Relaxed structures: Ti3Sr on amorphous ZrO2

The learned potential PET-MAD made the oxide and the electrode by melting and quenching. DFT then relaxed the atoms toward forces of 0.1 eV/Å.

A periodic stack of oxide and electrode (O84Sr11Ti33Zr42), relaxed in r2SCAN:
170
Lattice="10.5 0 0 0 10.5 0 0 0 24.7379" pbc="T T T"
Zr 1.305 5.953 0.167
Zr 9.476 9.369 0.497
Zr 6.924 1.092 0.832
Zr 10.229 2.445 0.834
O 8.226 7.712 0.824
O 5.04 8.137 0.906
O 0.443 7.74 0.976
O 3.54 0.654 1.117
O 5.431 2.782 1.067
O 0.592 4.28 1.215
O 0.309 0.397 1.301
O 8.188 2.861 1.307
Zr 6.86 4.458 1.631
O 4.994 5.656 1.629
O 7.906 9.995 1.699
O 2.859 3.001 1.955
O 2.699 8.852 1.972
O 2.248 6.07 2.127
Zr 1.999 0.209 2.399
Zr 4.031 7.256 2.535
Zr 7.353 8.139 2.65
O 7.781 5.92 2.664
O 6.051 0.974 2.833
Zr 0.968 7.602 2.967
O 0.287 2.519 3.078
Zr 4.549 2.505 3.053
Zr 1.555 4.179 3.2
O 9.422 8.084 3.257
O 6.201 3.773 3.488
O 5.543 7.852 3.674
O 0.941 9.559 3.839
O 3.152 1.006 3.89
O 0.35 5.855 3.932
O 8.874 0.866 4.046
O 3.47 4.093 4.17
O 2.766 7.473 4.29
Zr 8.777 6.281 4.426
O 7.562 9.344 4.604
Zr 6.883 0.777 4.688
Zr 9.686 9.587 4.89
Zr 9.9 2.35 5.037
O 5.182 2.101 5.096
O 8.882 4.203 5.098
O 1.188 3.518 5.327
Zr 6.709 3.892 5.449
Zr 3.811 0.547 5.732
O 7.019 5.93 5.667
Zr 6.384 7.926 5.682
O 9.414 7.746 5.913
O 5.619 10.149 5.992
O 7.726 2.143 6.059
O 10.372 0.591 6.155
Zr 3.292 3.817 6.161
Zr 2.905 7.574 6.248
Sr 0.162 5.264 6.718
O 5.209 4.169 6.768
O 2.952 9.541 6.805
O 3.067 1.928 6.933
O 2.6 5.593 6.917
O 6.768 7.972 7.64
Sr 1.414 0.659 8.232
Sr 5.992 5.76 8.433
Sr 8.98 8.23 8.418
Sr 5.134 9.434 8.638
Sr 8.217 2.184 8.765
Sr 2.098 6.149 9.558
Ti 3.133 3.144 11.225
Ti 10.387 4.133 11.348
Ti 9.707 7.115 11.528
Ti 1.314 9.491 11.486
Ti 8.979 9.832 11.534
Ti 5.884 2.783 11.578
Ti 4.877 5.546 11.644
Ti 6.806 7.669 11.567
Ti 6.642 0.203 11.651
Ti 3.839 0.526 11.732
Ti 7.62 4.951 11.658
Ti 3.594 8.203 11.69
Ti 0.786 1.587 11.786
Ti 8.594 2.231 11.976
Ti 2.135 4.963 12.656
Ti 1.153 7.557 13.347
Ti 5.577 9.007 13.448
Ti 8.389 8.3 13.641
Ti 2.51 1.993 13.747
Ti 4.483 3.962 13.69
Ti 9.366 5.509 13.66
Ti 2.854 9.636 13.841
Ti 0.055 10.292 13.805
Ti 3.945 6.768 13.866
Ti 5.365 1.296 14.002
Ti 10.129 2.878 14.091
Ti 7.258 3.4 14.126
Ti 8.139 0.704 14.167
Ti 6.593 6.073 14.257
Sr 1.992 5.003 15.865
Ti 5.536 4.397 16.16
Ti 4.036 2.036 16.317
Ti 8.319 4.626 16.365
Ti 6.712 1.819 16.639
Sr 4.973 8.846 16.624
Sr 9.179 8.158 16.806
Sr 10.325 1.211 17.225
O 6.931 3.698 17.666
O 8.681 6.042 17.827
O 4.803 5.341 17.884
O 5.497 0.266 18.104
O 6.995 8.342 18.051
O 3.536 2.108 18.301
O 1.965 4.557 18.338
O 7.992 1.236 18.367
Zr 6.698 6.303 18.445
O 1.195 7.008 18.439
Zr 10.484 5.16 18.589
O 3.192 8.74 18.587
Zr 5.128 3.44 18.861
O 1.582 0.489 18.979
Zr 3.221 6.32 19.03
O 10.445 2.952 19.103
O 9.479 9.463 19.217
Zr 7.08 10.037 19.229
Zr 3.719 0.121 19.3
Zr 8.272 3.028 19.251
Zr 1.176 8.953 19.289
Zr 1.956 2.763 19.575
O 5.126 7.105 19.639
O 6.768 4.773 19.935
O 3.621 4.253 20.126
O 10.143 5.429 20.439
O 6.029 2.441 20.499
O 5.335 10.04 20.641
O 7.429 8.324 20.789
O 3.197 1.393 20.901
O 2.926 6.659 20.977
O 0.465 8.24 21.128
O 7.815 0.368 21.227
O 8.682 3.211 21.27
Zr 9.209 9.247 21.285
Zr 5.513 7.935 21.447
O 1.491 3.291 21.613
O 10.38 0.489 21.935
Zr 6.52 4.167 21.925
Zr 3.105 4.729 22.076
Zr 5.339 1.212 22.168
Zr 10.078 4.671 22.285
O 8.083 5.449 22.253
O 5.039 5.704 22.267
Zr 2.081 8.017 22.368
Zr 1.791 1.062 22.504
Zr 8.751 1.637 22.569
O 4.079 8.777 22.591
O 4.525 3.174 22.681
O 1.409 5.79 22.759
O 6.864 2.346 23.082
O 6.296 7.585 23.316
O 9.156 8.635 23.315
O 3.691 0.916 23.368
O 1.817 9.701 23.544
O 9.807 3.083 23.616
Zr 8.13 6.827 23.78
O 9.886 5.807 24.054
O 5.833 0.123 24.173
O 1.595 2.122 24.276
O 3.238 4.718 24.286
O 2.955 7.312 24.288
Zr 4.908 6.351 24.397
O 8.784 0.774 24.469
O 6.745 5.262 24.501
Zr 3.837 9.543 24.562
Zr 3.544 2.64 24.712

A periodic stack of oxide and electrode (O84Sr11Ti33Zr42), relaxed in r2SCAN:
170
Lattice="10.5 0 0 0 10.5 0 0 0 24.8705" pbc="T T T"
Zr 1.691 3.426 0.203
Zr 6.759 5.423 0.32
O 2.501 1.508 0.521
O 0.133 2.095 1.062
Zr 8.923 3.157 1.148
Zr 8.903 8.835 1.17
O 5.216 1.263 1.296
O 0.18 4.603 1.253
O 2.903 6.951 1.268
Zr 1.659 8.626 1.477
O 10.369 7.19 1.684
O 7.94 0.397 1.759
O 2.958 3.738 1.879
O 8.286 5.168 1.936
O 7.036 2.971 2.011
O 0.029 9.814 2.013
O 5.547 5.249 2.114
O 3.108 10.08 2.16
Zr 3.532 1.764 2.342
O 7.754 8.072 2.555
Zr 3.57 5.589 2.697
Zr 0.128 1.106 2.896
Zr 10.211 5.694 3.029
Zr 6.709 1.181 3.24
O 9.217 2.459 3.303
O 5.693 9.839 3.308
Zr 7.023 4.604 3.431
O 1.897 1.659 3.638
O 1.905 8.361 3.586
O 4.3 7.162 3.767
O 1.593 5.559 3.85
Zr 3.861 9.173 3.943
O 4.767 1.813 3.981
Zr 7.025 8.58 4.332
O 8.938 4.77 4.391
O 9.85 7.206 4.388
O 4.047 4.646 4.612
O 7.741 0.02 4.684
O 6.922 2.952 4.738
O 6.817 6.262 4.772
O 10.374 0.709 4.968
Zr 1.187 7.498 5.296
Zr 9.035 2.775 5.526
O 3.129 10.225 5.534
O 5.317 8.516 5.564
Zr 4.9 6.437 5.74
Zr 1.753 1.182 5.777
Zr 5.007 2.984 5.807
O 0.541 3.158 5.811
Zr 2.048 4.541 5.801
Zr 8.755 6.199 5.997
O 2.88 6.603 6.241
O 8.114 8.255 6.188
O 2.995 2.716 6.328
Zr 9.232 10.014 6.251
O 0.328 5.853 6.36
O 0.475 8.897 6.471
O 8.504 4.261 6.869
O 8.612 1.444 6.955
O 5.154 4.707 6.96
O 5.391 1.941 7.399
Sr 5.041 10.042 7.39
Sr 10.397 4.627 8.467
Sr 6.806 3.732 8.598
Sr 1.237 9.024 8.804
Sr 3.276 2.306 9.038
Sr 3.817 6.052 8.987
Sr 7.627 7.851 9.114
Sr 9.197 0.984 9.335
Ti 1.532 4.499 11.166
Ti 10.068 6.802 11.344
Ti 9.063 4.383 11.833
Ti 6.604 5.896 11.83
Ti 5.116 8.206 11.763
Ti 5.592 0.417 11.942
Ti 2.629 0.458 11.901
Ti 2.01 7.334 11.872
Ti 0.164 9.613 12.029
Ti 0.218 1.884 12.165
Ti 7.875 2.026 12.194
Ti 5.218 3.147 12.242
Ti 7.895 9.093 12.235
Ti 3.82 5.557 12.537
Ti 2.497 2.988 13.251
Ti 0.708 5.254 13.413
Ti 8.427 6.649 13.628
Ti 3.268 8.887 13.627
Ti 7.048 4.379 13.957
Ti 0.252 7.921 13.975
Ti 9.031 0.216 14.105
Ti 1.317 0.307 14.24
Ti 4.036 0.95 14.234
Ti 9.435 2.974 14.223
Ti 6.1 9.483 14.226
Ti 6.49 1.788 14.34
Ti 5.452 6.901 14.34
Ti 4.409 4.171 14.733
Ti 2.599 6.61 15.069
Ti 8.505 8.503 15.792
Ti 10.325 6.122 15.964
Ti 3.836 9.077 16.141
Ti 1.13 8.486 16.528
Sr 1.533 2.813 16.717
Sr 6.601 5.294 17.418
Sr 8.062 1.229 17.609
O 0.304 4.943 17.57
O 7.879 8.932 17.59
O 4.444 9.531 17.864
O 2.984 4.21 18.233
Zr 2.107 6.087 18.238
O 1.125 8.125 18.535
O 5.749 3.158 18.594
O 8.291 3.55 18.66
Zr 9.559 8.448 18.698
Zr 6.176 8.963 18.759
Zr 2.834 9.186 19.206
O 6.123 7.03 19.262
O 9.478 10.4 19.299
Zr 3.935 2.949 19.42
Zr 10.012 4.409 19.36
O 9.191 6.463 19.379
O 3.021 1.14 19.488
O 3.342 7.107 19.595
O 6.702 0.231 19.745
O 0.413 2.671 19.903
Zr 6.992 3.354 20.235
O 1.139 5.452 20.197
O 4.688 9.123 20.373
O 1.546 9.858 20.742
O 5.545 4.738 20.841
Zr 4.925 6.846 20.946
O 5.284 2.252 21.009
Zr 1.558 1.473 21.077
Zr 8.605 10.371 21.075
O 2.843 3.337 21.209
O 8.631 4.453 21.195
Zr 8.726 6.814 21.299
Zr 5.261 0.259 21.448
O 7.999 1.942 21.403
O 9.641 8.638 21.863
O 6.879 6.992 22.018
Zr 1.692 5.125 22.089
O 10.337 0.855 22.164
O 6.84 9.868 22.235
O 3.139 0.519 22.447
O 3.744 5.617 22.404
O 1.951 7.415 22.369
Zr 4.697 3.579 22.614
O 10.205 6.079 22.581
Zr 0.979 9.068 22.638
Zr 9.204 2.959 22.708
O 4.623 8.09 22.653
O 0.687 3.384 22.98
O 5.346 1.429 23.422
Zr 6.523 8.245 23.645
O 6.163 4.2 23.795
O 3.271 3.477 23.906
Zr 3.387 7.077 23.97
O 1.682 5.59 24.24
O 8.311 2.027 24.306
O 8.821 4.464 24.321
Zr 3.764 0.342 24.369
O 2.569 9.065 24.42
O 7.958 9.584 24.439
O 0.119 8.36 24.523
Zr 10.15 6.158 24.6
O 5.367 6.772 24.689
O 8.068 7.031 24.707
O 5.397 9.637 24.687
Zr 6.798 0.728 24.862

A periodic stack of oxide and electrode (O84Sr11Ti33Zr42), relaxed in r2SCAN:
170
Lattice="10.5 0 0 0 10.5 0 0 0 24.6279" pbc="T T T"
Zr 4.661 0.676 0.118
Zr 4.021 4.113 0.114
Zr 7.785 2.192 0.2
O 9.462 3.518 0.263
O 5.822 5.298 0.28
Zr 7.672 9.471 0.265
O 1.768 8.211 0.492
O 1.046 0.751 0.818
O 2.947 5.712 0.902
O 8.787 0.643 1.052
O 9.774 8.898 1.1
O 6.232 0.447 1.547
O 3.564 10.17 1.512
O 1.246 3.259 1.646
O 8.202 5.808 1.593
O 0.401 5.852 1.669
Zr 6.135 6.684 1.687
O 7.386 3.162 1.885
O 4.593 7.96 1.917
O 7.226 8.441 2.085
Zr 2.746 1.625 2.171
O 3.888 3.62 2.199
Zr 2.476 8.467 2.4
Zr 10.199 0.253 2.507
Zr 9.412 4.121 2.473
Zr 9.396 7.331 2.526
Zr 2.08 4.898 2.621
Zr 5.689 2.418 2.811
Zr 5.371 9.578 2.923
O 1.71 10.433 3.21
O 10.006 2.074 3.329
O 0.563 8.198 3.452
O 5.927 6.234 3.6
O 2.698 6.635 3.559
O 4.455 0.852 3.654
O 8.172 4.257 4.098
O 0.525 4.451 4.078
O 9.263 9.98 4.128
O 3.733 8.944 4.167
O 7.144 1.64 4.298
O 2.49 2.369 4.29
O 5.331 3.453 4.545
O 8.653 7.33 4.491
O 6.424 9.197 4.718
Zr 2.868 0.194 5.032
Zr 0.484 2.582 5.166
Zr 9.462 5.483 5.186
Zr 6.659 7.051 5.177
Zr 7.753 0.048 5.372
Zr 3.201 7.186 5.494
Zr 0.033 8.77 5.513
O 0.851 0.6 5.746
Zr 7.166 3.246 5.72
Zr 3.766 3.319 5.9
O 3.152 5.249 6.055
O 0.305 6.818 6.15
O 2.106 8.882 6.117
O 9.42 3.468 6.162
O 7.439 5.535 6.282
O 5.016 7.293 6.344
O 3.733 1.236 6.575
O 1.732 3.158 6.701
O 8.991 9.439 6.668
O 7.404 1.425 6.892
O 5.491 3.538 7.076
Sr 1.197 5.097 7.963
Sr 1.739 1.233 8.094
Sr 5.759 5.642 8.335
Sr 8.666 0.276 8.745
Sr 5.399 1.719 8.679
Sr 2.994 8.526 9.325
Sr 9.495 7.519 10.595
Ti 10.24 2.494 10.889
Ti 3.186 5.67 11.226
Ti 1.141 0.345 11.274
Ti 2.509 2.908 11.364
Ti 8.03 4.027 11.621
Ti 4.1 0.364 11.775
Ti 6.63 9.597 11.805
Ti 6.704 6.211 11.948
Ti 5.077 3.878 12.001
Ti 0.539 4.882 11.971
Ti 6.69 1.608 12.092
Ti 4.683 8.103 12.083
Ti 9.169 0.359 12.341
Ti 1.976 7.389 12.624
Ti 0.844 2.296 13.285
Ti 2.164 9.94 13.485
Ti 2.687 4.596 13.678
Ti 8.984 5.683 13.661
Ti 9.918 8.443 13.66
Ti 3.606 2.077 13.793
Ti 4.584 6.317 13.806
Ti 7.104 7.881 13.941
Ti 8.732 2.612 13.969
Ti 6.633 4.391 14.084
Ti 4.945 9.716 14.291
Ti 7.79 10.445 14.642
Ti 10.443 0.26 14.849
Ti 5.978 1.766 14.795
Ti 4.613 3.856 15.89
Sr 2.108 7.846 16.125
Sr 0.146 4.214 16.307
Ti 9.086 8.886 16.43
Ti 7.303 3.301 16.469
Ti 8.874 1.18 16.847
Sr 2.881 1.36 16.907
Sr 6.279 6.723 17.11
Ti 6.346 10.457 17.15
O 1.408 5.921 17.561
O 4.093 3.623 17.882
O 2.277 9.689 17.897
O 3.958 7.24 18.014
O 10.321 1.816 18.122
O 7.001 4.275 18.123
O 10.156 8.324 18.065
O 4.864 0.788 18.398
Zr 3.182 5.404 18.414
O 6.231 9.015 18.618
Zr 4.134 9.198 18.595
Zr 0.37 10.242 18.583
Zr 5.66 2.608 18.873
Zr 0.155 6.574 19.043
O 9.8 4.585 19.107
Zr 8.093 8.503 19.334
O 1.639 1.131 19.71
Zr 7.936 5.08 19.8
O 6.573 6.639 19.806
Zr 0.321 2.826 19.87
O 1.718 4.472 19.869
O 1.597 7.719 20.037
O 9.537 9.965 20.223
O 4.006 5.488 20.307
O 9.228 6.906 20.538
O 6.4 3.875 20.599
O 3.833 9.788 20.639
O 4.046 2.644 20.818
O 9.25 2.354 20.904
O 6.66 1.088 20.952
Zr 2.828 1.072 21.335
O 7.428 8.936 21.414
Zr 5.545 6.085 21.465
Zr 2.767 4.354 21.645
Zr 8.672 0.604 21.721
Zr 2.48 8.187 21.704
O 1.53 2.631 21.87
O 4.676 7.831 21.94
Zr 5.653 9.711 21.996
Zr 5.898 2.59 22.191
O 7.491 5.891 22.185
O 2.501 6.315 22.494
Zr 8.964 7.53 22.494
O 4.568 0.919 22.64
O 4.626 4.393 22.695
O 2.088 10.067 22.656
O 0.595 7.971 22.816
O 10.214 1.163 23.227
O 7.517 3.452 23.163
O 9.089 9.472 23.247
O 7.249 0.746 23.379
O 9.848 5.91 23.561
O 1.96 4.283 23.715
O 5.685 9.385 24.011
Zr 0.488 9.758 24.049
Zr 8.001 5.21 24.14
O 7.696 7.46 24.216
Zr 0.856 2.571 24.268
Zr 1.283 6.349 24.259
O 3.033 2.13 24.625
O 5.589 2.557 24.551

A periodic stack of oxide and electrode (O84Sr11Ti33Zr42), relaxed in r2SCAN:
170
Lattice="10.5 0 0 0 10.5 0 0 0 24.2958" pbc="T T T"
O 5.777 3.621 0.107
Zr 7.449 4.978 0.131
Zr 3.234 9.185 0.105
Zr 6.983 8.406 0.159
O 7.793 10.289 0.156
O 8.329 2.821 0.273
Zr 6.57 1.61 0.396
Zr 3.969 5.536 0.507
O 1.967 5.782 0.617
O 10.181 1.115 1.07
O 8.143 6.903 1.089
O 3.749 7.566 1.225
O 0.276 3.594 1.317
O 10.034 8.98 1.447
O 2.394 10.029 1.672
O 5.046 1.255 1.834
O 3.26 3.96 1.8
O 0.034 6.373 1.971
O 6.097 8.837 2.019
O 7.799 4.308 2.151
O 5.316 5.807 2.186
O 7.525 1.371 2.302
Zr 9.143 2.681 2.345
Zr 1.354 4.902 2.48
Zr 0.666 10.469 2.517
Zr 9.283 7.635 2.946
Zr 3.759 2.345 2.958
Zr 4.54 7.513 3.083
Zr 6.348 0.004 3.302
O 1.97 1.496 3.408
Zr 6.599 4.969 3.591
O 9.923 1.25 3.768
O 10.181 3.958 3.763
O 2.806 6.691 3.833
O 0.141 9.019 4.049
O 7.935 9.048 4.007
O 5.058 3.61 4.068
O 7.974 6.44 4.061
O 2.314 3.979 4.301
O 4.817 1.05 4.427
O 5.199 8.989 4.41
O 5.372 6.337 4.789
O 7.382 0.901 5.03
Zr 0.821 2.523 4.964
O 7.554 3.883 5.078
Zr 3.74 5.056 5.341
Zr 9.219 10.21 5.288
Zr 9.273 5.264 5.429
Zr 1.26 7.547 5.446
Zr 6.116 2.432 5.649
Zr 6.857 7.884 5.64
O 2.542 9.123 5.928
Zr 4.266 10.186 6.011
O 0.185 0.942 6.211
O 10.405 3.744 6.363
O 2.697 6.217 6.571
O 10.481 6.471 6.557
O 8.078 9.182 6.648
O 4.901 4.021 6.703
O 7.745 6.377 6.674
O 5.435 8.685 6.941
O 5.28 1.152 7.041
Ti 1.412 10.252 7.155
Sr 9.474 2.18 7.987
Sr 1.172 4.987 8.12
Sr 6.72 4.87 8.286
Sr 9.346 7.82 8.276
Sr 3.84 7.587 8.431
Sr 3.829 2.411 8.473
Sr 6.658 10.289 8.474
Ti 2.468 10.294 9.931
Ti 0.275 0.022 9.962
Ti 1.452 7.844 10.809
Ti 9.417 2.994 11.035
Ti 8.528 0.173 11.231
Ti 10.37 5.678 11.381
Ti 6.791 8.003 11.376
Ti 2.554 5.233 11.546
Ti 1.42 2.137 11.589
Ti 7.785 5.248 11.577
Ti 5.275 5.506 11.6
Ti 9.456 8.243 11.797
Ti 7.138 2.51 12.086
Sr 4.779 0.247 12.335
Ti 3.836 7.631 12.285
Ti 1.145 9.876 12.48
Ti 1.32 6.912 13.338
Ti 9.802 1.305 13.361
Ti 3.676 3.119 13.502
Ti 9.014 3.912 13.533
Ti 7.686 9.45 13.482
Ti 1.174 4.046 13.623
Ti 6.343 6.817 13.668
Ti 9.06 6.563 13.833
Ti 6.308 4.193 13.968
Ti 3.726 5.591 14.041
Ti 1.911 1.377 14.16
Ti 7.715 2.136 15.187
Sr 10.136 9.249 15.569
Ti 10.312 2.798 15.869
Sr 4.074 8.153 15.945
Ti 8.252 4.767 15.974
Ti 0.335 5.567 15.952
Sr 4.701 1.193 16.23
Ti 2.451 4.073 16.157
Ti 5.393 5.012 16.409
O 7.128 1.39 16.95
O 5.258 6.659 17.549
O 0.2 2.123 17.654
O 7.444 5.15 17.733
O 5.294 9.651 17.71
O 0.398 9.283 17.774
O 0.253 6.035 17.922
O 2.88 0.809 18.066
O 4.923 3.886 18.061
O 2.926 7.846 18.156
Zr 6.953 3.027 18.297
O 2.373 4.099 18.284
Zr 7.141 10.428 18.379
Zr 0.189 3.985 18.571
Zr 3.661 5.881 18.637
Zr 0.609 0.548 18.863
Zr 6.885 6.659 18.865
Zr 0.905 7.724 18.855
O 7.78 8.448 19.018
Zr 3.706 2.491 19.106
Zr 3.784 9.706 19.089
O 9.162 0.385 19.388
O 8.682 3.508 19.584
O 1.84 9.495 19.982
O 5.246 6.066 20.091
O 1.44 1.896 20.155
O 2.418 6.579 20.315
O 6.179 2.886 20.372
O 3.997 0.823 20.46
O 6.739 10.367 20.47
O 0.334 4.758 20.569
O 10.388 8.067 20.626
O 7.974 6.472 20.654
Zr 7.994 1.581 20.824
O 4.478 8.689 20.767
O 3.463 3.497 20.897
Zr 8.434 8.687 21.054
Zr 8.879 4.743 21.348
Zr 2.041 4.959 21.688
Zr 1.914 8.276 21.726
Zr 2.35 1.564 21.961
O 9.22 2.815 22.045
Zr 5.17 6.981 21.953
Zr 5.197 10.42 21.969
O 8.968 10.409 21.966
Zr 5.312 3.372 22.149
O 6.593 8.474 22.282
O 7.032 4.62 22.377
O 2.922 10.067 22.486
O 6.609 1.506 22.588
O 1.06 6.471 22.55
O 4.079 5.109 22.715
O 4.168 1.802 22.889
O 1.573 3.375 22.862
O 3.505 7.577 22.925
O 0.665 0.984 23.044
O 9.013 8.131 23.245
O 9.389 5.171 23.488
O 1.081 8.719 23.654
Zr 10.331 2.738 23.758
Zr 9.795 10.044 23.82
O 5.935 6.536 23.936
O 5.139 9.813 23.967
Zr 10.478 6.882 24.247

A periodic stack of oxide and electrode (O84Sr11Ti33Zr42), relaxed in r2SCAN:
170
Lattice="10.5 0 0 0 10.5 0 0 0 23.9857" pbc="T T T"
Zr 1.935 2.878 0.142
Zr 9.532 0.54 0.268
Zr 1.931 8.456 0.39
Zr 7.379 3.093 0.495
Zr 9.657 5.956 0.544
O 3.03 4.59 0.578
O 3.538 7.13 0.992
O 0.183 9.363 1.016
O 0.829 1.464 1.071
O 0.888 6.83 1.088
O 0.568 4.224 1.229
O 5.607 9.889 1.244
O 3.455 2.055 1.281
O 3.013 9.838 1.254
O 5.712 4.568 1.484
O 8.437 4.607 1.485
O 6.261 7.386 1.517
O 8.189 9.664 1.456
O 6.03 1.909 1.64
O 8.643 1.819 1.873
Zr 2.134 5.544 2.17
O 9.007 6.98 2.417
Zr 4.489 8.334 2.526
Zr 2.237 0.848 2.629
Zr 6.944 0.3 2.685
Zr 7.027 5.955 2.812
Zr 9.601 9.018 2.848
Zr 5.115 3.219 3.011
Zr 9.773 3.263 2.971
O 2.732 7.23 3.428
O 1.087 2.451 3.602
O 3.412 4.505 3.564
O 0.709 10.236 3.596
O 3.724 1.884 3.746
O 0.72 5.094 3.713
O 3.288 9.823 3.723
O 5.282 6.869 3.769
O 5.826 9.435 3.771
O 8.589 4.617 4.02
O 8.39 10.119 4.089
O 6.085 4.477 4.194
O 6.182 1.552 4.272
O 10.474 8.036 4.47
O 9.168 2.119 4.569
Zr 9.794 6.176 4.593
O 7.678 6.811 4.666
Zr 1.912 8.679 4.829
Zr 4.493 0.386 5.105
Zr 2.549 3.011 5.122
Zr 3.802 6.098 5.119
Zr 0.334 1.072 5.272
Zr 6.221 8.125 5.551
Zr 7.767 1.074 5.829
Zr 7.332 5.026 5.92
O 2.147 6.994 6.048
O 6.105 10.22 6.242
O 3.279 4.512 6.335
O 1.734 10.057 6.266
O 3.806 1.796 6.394
O 0.993 2.755 6.435
O 5.497 6.146 6.41
O 7.338 3.045 6.52
O 9.356 5.716 6.537
O 9.606 0.828 6.986
Sr 1.241 5.253 7.56
Sr 5.081 3.381 7.745
Ti 8.587 7.204 7.905
Sr 2.767 8.486 7.98
Ti 6.52 9.564 8.102
Sr 9.098 3.023 8.248
Sr 2.027 1.37 8.338
Ti 6.025 6.885 8.349
Ti 9.137 10.059 8.398
Ti 10.242 7.76 9.99
Ti 7.679 8.485 10.217
Ti 8.016 5.793 10.378
Ti 7.121 0.63 10.476
Ti 4.922 8.869 10.516
Ti 3.139 4.375 10.708
Ti 6.266 3.589 10.884
Ti 10.262 10.359 10.925
Ti 0.255 5.19 10.957
Ti 2.331 7.387 10.95
Ti 4.439 1.608 11.185
Ti 4.959 6.091 11.224
Ti 9.055 2.7 11.52
Ti 2.5 10.177 11.552
Ti 1.584 2.843 11.785
Ti 9.315 7.005 12.522
Ti 6.652 7.514 12.607
Ti 5.695 10.081 12.715
Ti 7.445 4.784 12.829
Ti 8.432 9.902 12.782
Ti 6.717 1.972 12.86
Ti 4.496 3.895 12.984
Ti 3.721 8.107 12.959
Ti 0.903 8.623 13.012
Ti 0.23 1.033 13.098
Ti 2.079 5.645 13.051
Ti 10.303 4.234 13.435
Sr 3.122 1.031 14.747
Sr 8.585 2.558 15.499
Sr 4.793 6.221 15.617
Ti 1.718 4.342 15.696
Sr 8.523 6.439 15.692
Sr 6.635 9.919 15.931
Ti 1.433 6.733 16
Sr 0.014 9.767 16.436
O 2.222 0.243 17.093
O 10.348 7.148 17.211
O 2.876 7.421 17.39
O 7.122 1.295 17.514
O 10.033 1.453 17.476
O 1.772 3.784 17.593
O 8.395 4.219 17.571
O 6.731 6.951 17.603
O 4.837 4.954 17.817
O 5.08 9.766 17.917
Zr 10.424 5.051 18.137
Zr 1.453 1.901 18.207
Zr 2.915 5.501 18.325
Zr 3.047 9.243 18.27
Zr 6.676 5.06 18.53
Zr 8.574 2.323 18.626
O 8.42 9.004 18.648
O 3.537 1.829 18.842
Zr 5.512 1.192 18.929
O 1.013 9.257 18.974
Zr 9.951 7.814 19.148
Zr 6.381 8.373 19.069
O 6.626 3.021 19.306
O 10.343 3.319 19.429
O 8.892 6.084 19.622
O 1.109 6.251 19.565
O 4.601 7.659 19.776
O 6.472 10.257 20.048
O 2.706 4.304 20.119
O 8.85 1.202 20.315
O 1.385 1.464 20.296
O 3.185 9.732 20.295
O 6.392 5.378 20.49
O 5.06 1.86 20.838
O 7.345 7.964 20.949
Zr 3.173 2.515 20.953
O 10.021 8.787 21.024
Zr 1.21 10.014 20.991
Zr 8.255 9.865 21.056
O 8.379 3.784 21.226
Zr 6.279 3.426 21.44
Zr 1.525 5.454 21.405
Zr 9.98 2.537 21.496
Zr 8.09 6.006 21.608
Zr 4.06 8.25 21.648
O 1.316 3.467 22.183
O 4.41 4.047 22.22
O 2.967 6.5 22.232
O -0.001 0.595 22.364
O 10.155 5.674 22.434
O 2.145 8.936 22.464
O 3.062 1.524 22.797
O 5.476 7.157 22.826
O 5.046 9.668 22.779
O 7.958 10.056 22.994
O 6.186 2.064 23.117
O 6.844 4.721 23.078
O 9.048 2.444 23.388
O 8.252 7.094 23.492
Zr 4.753 5.441 23.67
Zr 4.717 0.895 23.949
Zr 6.701 8.557 23.861
